Relaxed structures from a DFT study of Ta on Hf's site next to interstitial H in HfZrO4 (Pc); polar orthorhombic phase, Hf and Zr in alternate (001) planes

They can include metastable forms, forms that only their symmetry keeps from distorting, and reference structures, such as a clean host or a free molecule. Many lattices were held, and may come from another functional. Learned potentials proposed many of the starting structures, and made any amorphous part.

A supercell with the defect (1 H, 15 Hf, 64 O, 1 Ta and 16 Zr atoms, charge -2), relaxed in r2SCAN:
97
Lattice="10.5309 0 -0.0159 -0.0154 5.0511 10.1562 5.2654 -10.1022 -0.008" pbc="T T T"
Hf 5.451 -8.909 -0.004
Hf 8.096 -6.215 -0.006
Hf 10.725 -3.902 0.001
Hf 2.817 -1.181 0.011
Hf 8.104 -1.189 -0.012
O 4.07 -4.878 1.242
O 4.058 0.19 1.212
O 9.325 0.174 1.236
O 6.683 -5.256 1.273
O 11.981 -5.245 1.267
O 9.347 -4.893 1.265
O 1.423 -0.189 1.275
O 6.669 -0.237 1.254
O 11.193 -7.941 1.657
O 13.863 -7.241 1.747
O 5.911 -7.934 1.827
O 8.572 -7.219 1.796
O 11.208 -2.89 1.805
O 3.308 -2.192 1.806
O 8.571 -2.158 1.84
O 5.914 -2.913 1.853
Zr 7.697 1.162 2.445
Zr 7.718 -3.876 2.523
Zr 10.367 -1.186 2.522
Zr 2.463 1.194 2.549
Zr 10.394 -6.323 2.584
Zr 5.062 -6.228 2.559
Zr 13.004 -3.878 2.556
Zr 5.079 -1.164 2.575
O 3.676 0.016 3.666
O 6.459 -5.249 3.826
O 3.809 -4.892 3.831
O 9.084 -4.89 3.809
O 1.13 -0.167 3.834
O 9.059 0.209 3.785
O 11.686 -5.205 3.851
O 6.44 -0.072 3.874
O 12.313 -7.752 3.996
O 9.721 -7.384 4.29
O 7.153 -2.846 4.349
O 12.415 -2.823 4.333
O 7.112 -7.897 4.362
O 14.979 -7.252 4.42
O 4.531 -2.215 4.381
O 9.78 -2.178 4.351
Hf 8.046 -1.158 5.042
Hf 8.077 -6.239 5.058
Hf 5.413 -3.895 5.078
Hf 10.695 -3.845 5.086
Hf 2.79 -1.142 5.059
Hf 10.661 1.179 5.063
Hf 13.22 -6.33 5.193
Ta 5.79 1.435 5.35
H 11.305 -6.952 5.793
O 4.086 0.253 6.229
O 6.703 -5.235 6.335
O 9.339 -4.879 6.31
O 14.606 -4.855 6.337
O 6.652 -0.241 6.345
O 11.951 -0.159 6.324
O 9.302 0.186 6.312
O 12.004 -5.07 6.374
O 5.938 -2.889 6.907
O 11.222 -2.824 6.886
O 8.572 -2.167 6.853
O 3.326 -2.109 6.891
O 11.182 2.165 6.898
O 3.306 2.905 6.895
O 8.514 3.011 7.092
O 5.711 1.85 7.447
Zr 10.392 -6.268 7.615
Zr 15.649 -6.215 7.621
Zr 7.737 -3.856 7.603
Zr 13.055 -3.814 7.624
Zr 10.357 -1.153 7.601
Zr 5.101 -1.124 7.568
Zr 2.489 1.186 7.59
Zr 7.697 1.198 7.623
O 9.132 -4.9 8.834
O 11.787 -5.28 8.88
O 6.497 -5.236 8.899
O 14.413 -4.841 8.893
O 6.528 -0.267 8.924
O 11.773 -0.207 8.884
O 3.856 0.186 8.869
O 9.162 0.19 8.893
O 12.44 -2.874 9.429
O 4.533 -2.192 9.412
O 9.778 -2.225 9.375
O 1.92 2.176 9.433
O 7.194 -2.892 9.468
O 4.548 2.905 9.527
O 9.845 2.877 9.493
O 7.226 2.134 9.585
Hf 10.68 -3.911 10.084
Hf 13.34 -1.171 10.131
Hf 5.451 1.177 10.124

A supercell with the defect (1 H, 15 Hf, 64 O, 1 Ta and 16 Zr atoms, charge -2), relaxed in HSE06:
97
Lattice="10.5309 0 -0.0159 -0.0154 5.0511 10.1562 5.2654 -10.1022 -0.008" pbc="T T T"
Hf 5.448 -8.904 0.003
Hf 8.093 -6.216 0
Hf 13.356 -6.226 -0.017
Hf 10.723 -3.897 0.008
Hf 2.818 -1.187 0.021
Hf 8.102 -1.192 -0.002
O 4.086 -4.892 1.249
O 4.074 0.175 1.216
O 9.335 0.165 1.244
O 6.701 -5.241 1.281
O 11.996 -5.228 1.267
O 9.359 -4.905 1.267
O 1.433 -0.176 1.281
O 6.683 -0.221 1.262
O 11.204 -7.924 1.655
O 13.872 -7.254 1.739
O 5.921 -7.917 1.814
O 8.582 -7.237 1.784
O 5.926 -2.897 1.841
O 11.218 -2.873 1.792
O 3.318 -2.207 1.796
O 8.582 -2.174 1.827
Zr 7.715 -3.872 2.535
Zr 10.363 -1.188 2.53
Zr 7.697 1.167 2.459
Zr 10.384 -6.322 2.592
Zr 5.061 -6.231 2.571
Zr 13.001 -3.874 2.565
Zr 5.077 -1.167 2.585
Zr 2.456 1.195 2.556
O 3.653 -0.005 3.658
O 6.44 -5.235 3.829
O 11.668 -5.191 3.844
O 3.792 -4.905 3.832
O 9.063 -4.903 3.807
O 1.112 -0.155 3.835
O 9.044 0.192 3.786
O 6.427 -0.065 3.876
O 12.316 -7.752 4.003
O 7.108 -7.888 4.346
O 9.723 -7.379 4.284
O 7.146 -2.836 4.336
O 12.408 -2.813 4.319
O 9.772 -2.191 4.338
O 14.976 -7.265 4.402
O 4.524 -2.227 4.367
Hf 8.079 -6.246 5.068
Hf 5.414 -3.889 5.091
Hf 10.698 -3.841 5.097
Hf 8.046 -1.165 5.051
Hf 2.792 -1.148 5.069
Hf 10.663 1.183 5.073
Hf 13.224 -6.334 5.197
Ta 5.799 1.438 5.359
H 11.303 -6.941 5.789
O 4.096 0.236 6.238
O 6.718 -5.223 6.343
O 9.353 -4.891 6.314
O 14.622 -4.867 6.345
O 11.963 -0.148 6.329
O 9.313 0.177 6.315
O 12.02 -5.063 6.373
O 6.661 -0.233 6.355
O 8.585 -2.182 6.843
O 5.952 -2.874 6.896
O 11.234 -2.808 6.873
O 3.342 -2.13 6.881
O 0.665 2.181 6.899
O 3.316 2.891 6.886
O 8.533 2.995 7.072
O 5.718 1.861 7.44
Zr 10.382 -6.273 7.624
Zr 15.649 -6.217 7.632
Zr 7.734 -3.852 7.614
Zr 13.053 -3.815 7.633
Zr 10.354 -1.157 7.61
Zr 5.1 -1.125 7.575
Zr 2.488 1.186 7.599
Zr 7.69 1.205 7.623
O 9.118 -4.909 8.837
O 11.771 -5.268 8.881
O 6.484 -5.223 8.902
O 14.398 -4.853 8.896
O 6.515 -0.255 8.931
O 11.759 -0.196 8.884
O 3.845 0.177 8.87
O 9.148 0.179 8.891
O 12.433 -2.863 9.415
O 4.526 -2.202 9.398
O 9.771 -2.233 9.363
O 1.912 2.187 9.417
O 7.184 -2.881 9.453
O 4.537 2.895 9.513
O 9.837 2.869 9.479
O 7.217 2.147 9.569
Hf 10.679 -3.904 10.096
Hf 5.454 1.183 10.136

A supercell with the defect (1 H, 15 Hf, 64 O, 1 Ta and 16 Zr atoms, charge -2), relaxed in PBEsol:
97
Lattice="10.5309 0 -0.0159 -0.0154 5.0511 10.1562 5.2654 -10.1022 -0.008" pbc="T T T"
Hf 5.451 -8.908 -0.006
Hf 8.098 -6.216 -0.005
Hf 10.725 -3.902 0.002
Hf 2.818 -1.183 0.008
O 4.067 -4.88 1.248
O 4.057 0.187 1.218
O 9.324 0.172 1.242
O 6.681 -5.257 1.279
O 11.979 -5.248 1.275
O 9.347 -4.896 1.274
O 1.421 -0.191 1.281
O 6.666 -0.242 1.261
O 11.194 -7.943 1.66
O 13.865 -7.245 1.746
O 5.913 -7.932 1.824
O 8.575 -7.224 1.796
O 11.212 -2.889 1.804
O 3.312 -2.197 1.802
O 8.575 -2.165 1.836
O 5.917 -2.911 1.85
Zr 7.693 1.158 2.442
Zr 7.712 -3.877 2.524
Zr 10.365 -1.186 2.52
Zr 2.459 1.19 2.545
Zr 10.391 -6.323 2.583
Zr 5.058 -6.228 2.56
Zr 13.003 -3.883 2.555
Zr 5.073 -1.163 2.575
O 3.674 0.018 3.668
O 6.46 -5.251 3.829
O 3.813 -4.888 3.833
O 9.083 -4.893 3.812
O 1.129 -0.171 3.837
O 9.059 0.209 3.787
O 11.688 -5.213 3.856
O 6.437 -0.071 3.879
O 12.317 -7.764 3.997
O 9.729 -7.385 4.296
O 7.152 -2.847 4.342
O 12.416 -2.83 4.328
O 9.78 -2.178 4.345
O 7.116 -7.901 4.356
O 14.981 -7.248 4.413
O 4.53 -2.211 4.377
Hf 8.048 -1.156 5.04
Hf 8.076 -6.239 5.059
Hf 5.412 -3.895 5.076
Hf 10.695 -3.848 5.084
Hf 2.786 -1.143 5.057
Hf 10.661 1.18 5.062
Hf 13.22 -6.336 5.2
Ta 5.79 1.437 5.343
H 11.316 -6.938 5.786
O 4.087 0.256 6.231
O 6.7 -5.233 6.341
O 9.333 -4.876 6.316
O 14.601 -4.853 6.345
O 6.652 -0.231 6.349
O 11.95 -0.158 6.331
O 9.303 0.186 6.319
O 11.996 -5.075 6.386
O 5.942 -2.881 6.902
O 11.227 -2.82 6.881
O 8.575 -2.167 6.851
O 3.329 -2.109 6.89
O 0.656 2.17 6.91
O 3.307 2.904 6.894
O 8.518 3.007 7.097
O 5.719 1.861 7.43
Zr 10.388 -6.263 7.613
Zr 15.645 -6.212 7.62
Zr 7.732 -3.855 7.601
Zr 13.053 -3.813 7.624
Zr 10.355 -1.153 7.6
Zr 5.097 -1.117 7.564
Zr 2.485 1.187 7.59
Zr 7.697 1.196 7.627
O 9.13 -4.899 8.836
O 11.786 -5.278 8.885
O 6.495 -5.235 8.901
O 14.411 -4.839 8.897
O 6.525 -0.264 8.925
O 11.771 -0.208 8.887
O 3.856 0.189 8.87
O 9.16 0.191 8.897
O 12.44 -2.876 9.427
O 4.534 -2.189 9.404
O 9.778 -2.223 9.371
O 1.92 2.172 9.429
O 7.194 -2.893 9.462
O 4.549 2.905 9.518
O 9.847 2.879 9.488
O 7.223 2.133 9.576
Hf 10.68 -3.913 10.084
Hf 13.342 -1.172 10.129
Hf 5.451 1.176 10.126
Hf 8.091 3.862 10.142

A supercell with the defect (1 H, 15 Hf, 64 O, 1 Ta and 16 Zr atoms, charge -2), relaxed in RPBE:
97
Lattice="10.5309 0 -0.0159 -0.0154 5.0511 10.1562 5.2654 -10.1022 -0.008" pbc="T T T"
Hf 10.727 -3.901 -0.009
Hf 2.817 -1.181 0.001
O 4.049 -4.864 1.241
O 6.651 -0.254 1.247
O 4.04 0.206 1.213
O 9.31 0.183 1.23
O 6.66 -5.273 1.266
O 11.962 -5.261 1.268
O 9.33 -4.878 1.262
O 1.411 -0.201 1.271
O 11.182 -7.95 1.67
O 5.901 -7.948 1.849
O 8.558 -7.205 1.811
O 13.855 -7.234 1.763
O 11.198 -2.904 1.827
O 3.296 -2.182 1.825
O 5.902 -2.928 1.877
O 8.557 -2.146 1.863
Zr 7.691 1.152 2.427
Zr 7.713 -3.881 2.509
Zr 13.004 -3.887 2.55
Zr 10.365 -1.183 2.508
Zr 2.466 1.189 2.541
Zr 10.389 -6.312 2.566
Zr 5.058 -6.226 2.55
Zr 5.076 -1.16 2.566
O 3.704 0.048 3.675
O 6.477 -5.271 3.815
O 11.701 -5.23 3.85
O 3.828 -4.875 3.822
O 9.101 -4.874 3.799
O 1.146 -0.186 3.822
O 9.073 0.228 3.774
O 6.449 -0.095 3.858
O 12.33 -7.784 4.007
O 9.728 -7.382 4.287
O 12.436 -2.847 4.349
O 14.994 -7.229 4.44
O 7.172 -2.873 4.364
O 4.549 -2.192 4.396
O 9.8 -2.155 4.364
O 1.863 2.183 4.387
Hf 8.08 -6.239 5.047
Hf 8.046 -1.157 5.024
Hf 2.793 -1.138 5.046
Hf 5.411 -3.901 5.062
Hf 10.694 -3.848 5.073
Hf 10.66 1.176 5.051
Hf 13.213 -6.346 5.205
Ta 5.785 1.44 5.346
H 11.296 -6.945 5.794
O 4.074 0.271 6.227
O 6.684 -5.248 6.329
O 9.319 -4.866 6.305
O 14.585 -4.845 6.333
O 6.643 -0.238 6.334
O 11.935 -0.171 6.319
O 9.284 0.201 6.308
O 11.98 -5.083 6.381
O 5.925 -2.897 6.922
O 11.21 -2.836 6.905
O 8.559 -2.154 6.867
O 3.311 -2.093 6.91
O 11.168 2.152 6.921
O 3.295 2.916 6.912
O 8.498 3.022 7.13
O 5.706 1.852 7.458
Zr 10.394 -6.263 7.602
Zr 15.648 -6.208 7.61
Zr 7.732 -3.859 7.586
Zr 13.051 -3.816 7.615
Zr 5.096 -1.122 7.559
Zr 10.353 -1.149 7.587
Zr 2.485 1.182 7.578
Zr 7.697 1.195 7.621
O 9.14 -4.886 8.822
O 11.799 -5.295 8.872
O 6.508 -5.25 8.887
O 14.425 -4.824 8.884
O 6.535 -0.281 8.908
O 11.78 -0.223 8.874
O 3.861 0.198 8.862
O 9.173 0.206 8.883
O 12.458 -2.897 9.445
O 4.552 -2.17 9.425
O 9.795 -2.204 9.386
O 1.94 2.154 9.447
O 7.212 -2.911 9.476
O 4.571 2.928 9.546
O 9.867 2.899 9.511
O 7.246 2.105 9.608
Hf 5.439 -3.857 10.144
Hf 10.679 -3.914 10.073
Hf 8.081 -1.165 10.14
Hf 13.338 -1.172 10.123
Hf 5.446 1.173 10.117
Hf 8.09 3.861 10.131
